Relaxed surfaces of SrCaIn4Sb2As2 (P21/m)

Miller indices refer to the conventional cell with roughly a = 10.0 Å, b = 4.3 Å, c = 13.2 Å, beta = 96.5°. A slab's termination, or an adsorbate's site, needn't be the most stable one. Unless it was free, the lattice is the bulk crystal's, which may come from another functional.

A (001) slab (4 As, 2 Ca, 8 In, 4 Sb and 2 Sr atoms), relaxed in r2SCAN+rVV10 with the first 10 atoms held:
20
Lattice="4.3633 0 0 0 10.0005 0 0 0 26.3819" pbc="T T F"
As 3.272 3.422 10.908
In 1.091 5.07 11.008
Sr 1.091 1.038 11.093
As 3.272 8.808 12.182
In 1.091 7.242 12.784
In 3.272 3.416 13.598
As 1.091 1.85 14.2
Sr 3.272 9.619 15.289
In 3.272 5.588 15.374
As 1.091 7.235 15.473
Sb 1.091 2.155 7.161
In 3.272 0.75 8.132
Ca 3.272 4.319 8.139
Sb 1.091 6.664 8.563
In 3.272 8.241 9.524
In 1.091 2.417 16.858
Sb 3.272 3.994 17.819
Ca 1.091 6.339 18.243
In 1.091 9.908 18.25
Sb 3.272 8.503 19.22

A (10-1) slab (8 As, 4 Ca, 16 In, 8 Sb and 4 Sr atoms), relaxed in r2SCAN+rVV10 with the first 20 atoms held:
40
Lattice="4.3633 0 0 0 16.2223 0 0 0 32.3469" pbc="T T F"
As 1.091 5.147 12.33
Sb 1.091 14.397 12.697
In 1.091 1.027 13.102
In 1.091 10.045 13.132
In 1.091 7.342 13.884
Ca 3.272 12.856 14.284
Sr 3.272 3.925 14.385
As 3.272 6.932 15.511
In 1.091 1.054 15.875
Sb 1.091 11.152 15.872
In 3.272 9.408 16.472
Sb 3.272 15.533 16.475
As 1.091 3.53 16.836
Sr 1.091 6.538 17.962
Ca 1.091 13.829 18.063
In 3.272 3.121 18.463
In 3.272 0.418 19.215
In 3.272 9.435 19.245
Sb 3.272 12.288 19.65
As 3.272 5.315 20.017
In 1.091 6.857 8.205
Sb 3.272 5.091 8.252
As 1.091 9.38 8.624
Ca 1.091 3.393 10.073
Sr 1.091 12.305 10.101
In 3.272 8.94 10.219
In 3.272 14.872 10.716
In 3.272 6.267 11.091
Sb 3.272 1.58 11.31
As 3.272 11.029 11.884
As 1.091 15.656 20.463
Sb 1.091 8.883 21.037
In 1.091 4.196 21.256
In 1.091 11.813 21.631
In 1.091 1.523 22.128
Sr 3.272 14.38 22.246
Ca 3.272 7.07 22.274
As 3.272 1.083 23.723
In 3.272 3.605 24.142
Sb 1.091 5.371 24.094
